Relaxed surfaces of VAl23S24Te12 (P1)

Miller indices refer to the conventional cell with roughly a = 14.3 Å, b = 15.9 Å, c = 7.2 Å, alpha = 76.9°, beta = 89.3°, gamma = 76.9°. A slab's termination, or an adsorbate's site, needn't be the most stable one. Unless it was free, the lattice is the bulk crystal's, which may come from another functional.

A (01-1) slab (46 Al, 48 S, 24 Te and 2 V atoms, net moment 2 μB), relaxed in r2SCAN with the first 36 atoms held:
120
Lattice="14.3128 0 0 3.7172 18.5824 0 0 0 26.2266" pbc="T T F"
S 4.752 1.707 11.56
S 11.882 1.736 11.567
S 8.371 7.908 11.565
S 15.543 7.91 11.565
S 4.854 14.071 11.551
S 11.999 14.093 11.561
Te 1.173 3.759 12.382
Te 8.332 3.766 12.378
Te 4.811 9.965 12.373
Te 11.955 9.964 12.375
Te 8.439 16.133 12.371
Te 15.585 16.142 12.369
Al 6.202 2.543 13.113
Al 13.349 2.538 13.113
Al 9.821 8.747 13.115
Al 2.676 8.754 13.115
Al 6.299 14.922 13.1
Al 13.452 14.927 13.112
S 6.481 0.747 14.542
S 13.634 0.722 14.525
S 4.794 3.696 14.545
S 11.95 3.662 14.549
S 8.418 9.9 14.55
S 15.591 9.921 14.544
S 6.576 13.134 14.543
S 13.731 13.134 14.547
S 4.898 16.083 14.531
S 12.043 16.079 14.542
S 2.915 0.632 14.598
S 10.055 0.631 14.607
S 6.525 6.847 14.614
S 13.677 6.913 14.6
S 2.942 6.96 14.552
S 10.105 6.958 14.55
S 3.002 13.047 14.612
S 10.153 13.035 14.612
Al 3.228 4.95 7.917
Al 13.982 11.116 7.907
Al 10.458 17.318 7.918
S 17.22 15.064 8.642
S 9.995 2.626 8.724
S 6.448 2.672 8.741
S 2.857 2.78 8.694
S 1.177 5.723 8.704
S 8.235 5.74 8.72
S 2.907 8.876 8.74
S 6.448 8.854 8.714
S 13.613 8.97 8.704
S 11.933 11.914 8.675
S 4.673 11.957 8.725
S 6.524 15.028 8.739
S 10.103 15.148 8.675
S 8.418 18.09 8.714
S 13.592 2.663 8.771
S 10.035 8.846 8.752
S 13.693 15.064 8.753
S 15.553 18.133 8.832
Al 8.364 3.771 9.686
Al 4.822 9.973 9.687
Al 15.599 16.039 9.748
Al 1.018 3.681 9.795
Al 11.74 9.861 9.784
Al 8.247 16.019 9.78
Al 11.638 3.403 9.921
Al 9.666 6.845 9.939
Al 8.121 9.549 9.923
Al 6.169 12.992 9.916
Al 4.603 15.655 9.881
V 13.209 0.709 9.977
Al 6.077 0.806 9.965
Al 4.65 3.328 9.971
Al 2.56 7.002 9.974
Al 15.415 9.503 9.966
Al 13.309 13.152 9.964
Al 11.873 15.693 9.972
Te 4.89 5.893 10.087
Te 15.636 12.07 10.11
Te 12.109 18.251 10.136
Te 8.346 11.972 10.843
Te 4.734 18.134 10.81
Te 11.855 5.787 10.875
Al 11.777 1.627 15.547
Al 15.515 7.926 15.491
Al 1.043 1.428 15.645
Al 4.749 1.71 15.606
Al 8.195 7.853 15.565
Al 4.752 14.045 15.592
Al 11.986 14.092 15.61
Al 9.891 11.022 15.661
Al 8.322 13.577 15.901
Al 6.17 17.366 15.884
Al 8.253 1.314 15.962
Al 6.179 4.96 15.976
Al 4.705 7.512 15.962
Al 2.673 11.123 15.965
Al 15.515 13.708 15.967
Al 13.428 17.334 15.955
V 12.939 4.052 16.638
Te 1.414 3.794 16.729
Al 10.64 7.514 16.71
Te 8.276 3.722 16.848
Al 13.544 6.863 16.804
Te 4.798 9.951 16.825
Te 12.072 10.058 16.766
Te 15.557 16.155 16.8
Te 7.771 15.779 17.348
S 4.828 5.883 17.46
S 8.679 11.896 17.479
S 15.735 12.135 17.5
S 12.093 18.257 17.456
S 4.886 18.518 17.459
S 11.818 5.855 17.735
Al 2.461 1.724 17.985
Te 12.136 2.058 18.05
Al 10.876 12.069 17.999
Te 8.545 7.898 18.08
Te 15.415 7.866 18.077
Te 5.424 14.435 18.094
Te 4.921 1.569 18.221
Te 12.006 14.267 18.225

A (10-1) slab (46 Al, 48 S, 24 Te and 2 V atoms, net moment 6 μB), relaxed in r2SCAN with the first 53 atoms held:
120
Lattice="15.9616 0 0 -4.9101 15.3218 0 0 0 28.6849" pbc="T T F"
Al 3.292 6.593 11.747
Te 8.782 9.644 11.811
Al 0.54 14.147 11.778
S 8.76 5.438 11.899
S 6.406 13.127 11.869
Al 6.495 4.966 11.954
S -1.544 13.172 12.02
Te 8.861 1.237 12.091
S 11.958 3.959 12.532
Al -1.041 11.004 12.522
Al 9.697 3.559 12.793
Al 6.937 11.117 12.813
S 15.146 2.396 12.949
Te -0.751 6.616 12.889
S -3.124 10.092 12.947
Al 12.892 1.928 12.995
S 4.858 10.129 13.056
Te 10.328 13.503 13.112
S 2.493 0.927 13.622
Al 5.373 7.968 13.571
V 0.194 0.513 13.857
Te 5.669 3.58 13.947
Al 13.354 8.077 13.886
S 3.294 7.056 14.014
S 0.754 14.669 14.023
S 11.274 7.093 14.114
Al -1.511 14.212 14.089
Te 0.819 10.471 14.21
Al 11.785 4.929 14.625
S 3.942 13.192 14.657
Al 1.68 12.783 14.911
Te 12.073 0.539 14.99
Al 3.815 5.041 14.951
S 9.703 4.016 15.063
Al 4.88 11.166 15.123
S 7.143 11.639 15.058
S 1.74 4.051 15.185
Te 7.235 7.432 15.252
Al 2.262 1.891 15.711
S 10.34 10.156 15.689
Al 8.076 9.753 15.943
Al 10.219 1.999 15.997
S 0.177 0.996 16.148
S -2.41 8.604 16.132
Te -2.386 12.822 16.062
S 8.14 1.012 16.231
Al 11.285 8.135 16.18
Te 13.653 4.405 16.307
Al 3.75 14.172 16.745
S 0.803 7.121 16.774
Al -1.466 6.722 17.019
Te 4.047 9.776 17.111
Al -4.24 14.29 17.059
S 1.319 3.874 7.347
Te 0.907 13.241 7.347
S 4.231 1.883 7.381
V -0.407 2.306 7.768
S 5.199 13.155 8.16
Al 5.495 0.263 8.263
S 7.76 0.808 8.36
Te 10.18 6.547 8.366
Al 2.536 7.442 8.521
Al 2.635 2.551 8.689
Al 3.08 13.749 8.749
S 0.043 6.996 8.806
Al 0.446 4.853 9.215
S 14.464 3.683 9.41
Te 0.898 0.619 9.48
S 8.859 13.147 9.506
Te 6.999 9.806 9.639
S 11.779 11.128 9.567
Al 8.601 5.114 9.725
Al 6.609 12.41 9.663
S 6.639 3.988 9.771
Al 7.146 1.724 10.296
Te 12.23 6.955 10.295
S -0.866 9.997 10.439
S 5.077 0.751 10.585
Al 12.814 9.536 10.675
Al 14.96 1.932 10.774
S 2.356 8.407 10.845
S 12.855 0.956 10.887
Al 0.121 8.001 10.852
Al 10.193 11.842 10.874
Te 2.334 4.203 10.995
Te 2.582 12.792 11.119
S 5.543 6.955 11.455
Al 8.402 14.155 11.485
S 3.986 5.658 17.161
S 1.6 13.2 17.186
S 9.56 13.311 17.205
Al 1.788 5.047 17.255
Te 4.11 1.553 17.494
Al 1.985 11.053 17.692
S 7.208 4.311 17.772
Te 10.383 6.541 17.884
Al 9.906 11.126 17.877
S 7.868 10.074 18.15
Al 8.044 2.226 18.247
S 10.36 2.423 18.291
Al 4.953 3.866 18.278
Te 5.553 13.626 18.424
S 13.634 1.367 18.582
Al 0.291 8.15 18.681
Al 9.806 14.864 18.882
Al 9.19 8.409 19.233
S 0.659 10.187 19.241
Te 0.849 3.817 19.273
Al 14.422 4.71 19.343
S -1.589 7.109 19.286
S -4.061 14.658 19.288
Al 6.868 5.501 19.718
Al 9.842 0.411 19.796
Te 11.048 10.17 19.917
Al 12.227 2.216 20.043
Te 7.326 0.881 20.228
S 5.016 4.595 20.384
S 7.777 7.257 20.577
S 12.776 4.269 20.654
S 11.19 0.933 21.449

A (-111) slab (46 Al, 48 S, 24 Te and 2 V atoms, net moment 4 μB), relaxed in r2SCAN with the first 42 atoms held:
120
Lattice="15.9156 0 0 -1.6114 16.0084 0 0 0 26.7106" pbc="T T F"
Al 3.382 3.996 11.145
Al 8.151 9.333 11.12
Al 12.909 14.675 11.135
Al 9.258 1.364 11.231
Al 14.035 6.694 11.232
Al 2.895 12.011 11.241
S 11.468 1.275 11.902
S 0.329 6.603 11.921
S 5.104 11.931 11.921
Al 10.139 15.082 12.435
Al 0.618 4.405 12.466
Al 5.391 9.733 12.458
Te 6.774 5.576 13.017
Te 11.516 10.915 12.979
Te 1.998 0.238 13.06
S 2.76 4.372 13.343
S 7.537 9.708 13.32
S 12.269 15.053 13.309
S 8.443 1.717 13.368
S 13.213 7.052 13.368
S 2.07 12.375 13.373
S 10.795 4.417 13.474
S -0.35 9.752 13.497
S 4.411 15.086 13.476
Te 14.734 3.15 13.795
Te 3.596 8.477 13.791
Te 8.354 13.825 13.78
Al 10.655 2.175 13.873
Al -0.493 7.508 13.885
Al 4.278 12.845 13.881
Al 12.936 4.936 14.179
Al 1.798 10.262 14.19
Al 6.554 15.609 14.175
Al 2.903 2.299 14.288
Al 7.678 7.63 14.256
V 12.47 12.961 14.296
S 9.888 7.544 14.935
S 5.116 2.208 14.958
S -1.21 12.878 15.009
Al 5.402 0.01 15.5
Al 10.172 5.349 15.499
Al -0.954 10.676 15.532
S 10.135 4.847 7.048
S -0.87 10.004 6.988
S 3.995 15.268 7.007
S 7.789 2.295 7.408
S 11.997 8.028 7.445
S 0.832 13.28 7.368
Te 12.172 1.398 7.52
Te 15.197 5.8 7.863
Te 4.04 11.129 7.933
Al 14.238 8.221 8.026
Al 9.169 10.687 7.979
Al 10.046 2.847 8.06
Al 4.472 4.986 8.07
Al 3.08 13.558 8.061
V 14.685 0.879 8.335
Al 6.847 0.441 8.391
Al 11.11 6.182 8.433
Al -0.032 11.442 8.412
S 1.419 0.418 8.756
S 6.816 5.712 8.813
S 11.519 11.179 8.875
Al 7.255 3.577 9.263
Al 0.482 14.39 9.341
Al 11.821 9.082 9.488
Te 13.24 4.841 9.585
Te 2.068 10.139 9.62
Te 6.757 15.279 10.051
S 9.341 3.395 10.222
S 2.607 14.097 10.242
S 3.734 6.025 10.268
S 13.956 8.769 10.256
S 8.453 11.384 10.283
S 1.233 3.462 10.441
S 6.028 8.758 10.422
S 10.767 14.176 10.388
Te 5.321 2.252 10.457
S 14.687 0.866 10.684
Te 10.116 7.511 10.708
Te -1.119 12.792 10.662
Al 5.912 6.475 10.773
Al 10.605 11.937 10.818
Al 1.018 1.22 10.878
Te 11.661 1.177 15.993
Te 0.51 6.497 15.993
Te 5.285 11.833 15.987
S 15.411 0.169 16.199
S 4.281 5.511 16.175
S 9.048 10.843 16.182
S 12.385 5.28 16.355
S 6.915 7.877 16.434
S 1.261 10.589 16.371
S 6.008 15.931 16.357
S 2.135 2.555 16.454
S 11.692 13.184 16.479
Al 6.743 13.796 16.732
Al 13.091 3.139 16.764
Al 4.336 3.434 16.836
Te 8.443 4.059 16.81
Al 1.966 8.448 16.762
Al 9.104 8.76 16.823
Te 13.203 9.393 16.81
Te 2.054 14.745 16.823
Al 13.876 14.106 16.869
Al 0.12 1.548 17.785
Al 4.91 6.872 17.771
Al 9.648 12.181 17.807
Al 3.049 0.936 18.065
Al 7.834 6.257 18.05
Al 12.597 11.582 18.091
S 14.659 3.228 18.226
S 3.525 8.539 18.232
S 8.283 13.871 18.23
Te 5.118 2.262 18.946
Te 9.901 7.586 18.926
Te -1.258 12.916 18.969
S 1.35 0.864 19.449
S 6.136 6.182 19.435
S 10.885 11.486 19.462
